Relaxed point defects in Hf5ZrC4 (C2/m)

Each is one defect in a periodic cell, named by the atoms that it adds and removes. Nearby atoms may have rearranged, and its site needn't be the most stable one. Unless it was free, the lattice is the bulk crystal's, which may come from another functional.

One interstitial N atom (C32Hf40NZr8), relaxed in r2SCAN with the lattice free:
81
Lattice="1.6263 -6.5964 -6.3982 -1.6263 -6.5964 6.3982 -14.2264 0 -0.0074" pbc="T T T"
Hf -12.537 -6.598 -6.383
N -10.391 -6.598 -5.862
Hf -8.208 -6.598 -5.226
C -5.931 -6.598 -4.846
Hf -10.827 -8.194 -4.197
Hf -10.827 -5.002 -4.197
Hf -3.719 -6.598 -4.148
C -8.584 -8.251 -3.767
C -1.474 -6.598 -3.76
C -8.584 -4.945 -3.767
Zr 0.806 -9.895 -3.187
Zr -6.311 -8.245 -3.19
Zr 0.794 -6.598 -3.185
Zr -6.311 -4.95 -3.19
Zr 0.806 -3.301 -3.187
C -11.153 -9.902 -2.609
C -4.046 -8.246 -2.609
C -11.152 -6.598 -2.629
C -4.046 -4.95 -2.609
C -11.153 -3.293 -2.609
Hf -8.922 -9.887 -2.236
Hf -1.799 -8.247 -2.225
Hf -8.897 -6.598 -2.221
Hf -1.799 -4.949 -2.225
Hf -8.922 -3.309 -2.236
C -13.826 -11.548 -1.551
C -13.826 -1.648 -1.551
C -6.705 -9.893 -1.535
C -13.8 -8.248 -1.545
C -6.701 -6.598 -1.539
C -13.8 -4.948 -1.545
C -6.705 -3.303 -1.535
Hf -11.589 -8.26 -1.158
Hf -11.589 -4.936 -1.158
Hf -11.631 -11.6 -1.111
Hf -4.492 -9.893 -1.137
Hf -4.486 -6.598 -1.137
Hf -4.492 -3.303 -1.137
Hf -11.631 -1.596 -1.111
Hf -7.143 -11.552 0.015
Hf -0.021 -9.889 0.008
Hf -7.133 -8.251 0.014
Hf -0.013 -6.598 0.006
Hf -7.133 -4.945 0.014
Hf -0.021 -3.307 0.008
Hf -7.143 -1.644 0.015
Hf -2.658 -11.551 1.167
Hf -9.764 -9.883 1.166
Hf -2.659 -8.254 1.153
Hf -9.77 -6.598 1.156
Hf -2.659 -4.942 1.153
Hf -9.764 -3.313 1.166
Hf -2.658 -1.645 1.167
C -0.457 -11.548 1.554
C -7.565 -9.898 1.564
C -0.442 -8.249 1.558
C -7.561 -6.598 1.563
C -0.442 -4.947 1.558
C -7.565 -3.298 1.564
C -0.457 -1.648 1.554
Hf -5.349 -9.898 2.252
Hf -12.466 -8.255 2.257
Hf -5.355 -6.598 2.252
Hf -12.466 -4.941 2.257
Hf -5.349 -3.298 2.252
C -3.098 -9.899 2.63
C -10.221 -8.247 2.634
C -3.105 -6.598 2.616
C -10.221 -4.949 2.634
C -3.098 -3.297 2.63
Zr -7.944 -8.246 3.215
Zr -0.84 -6.598 3.196
Zr -7.944 -4.95 3.215
C -5.674 -8.25 3.795
C -12.795 -6.598 3.785
C -5.674 -4.946 3.795
Hf -3.425 -8.247 4.164
Hf -10.531 -6.598 4.162
Hf -3.425 -4.949 4.164
C -8.329 -6.598 4.859
Hf -6.12 -6.598 5.259
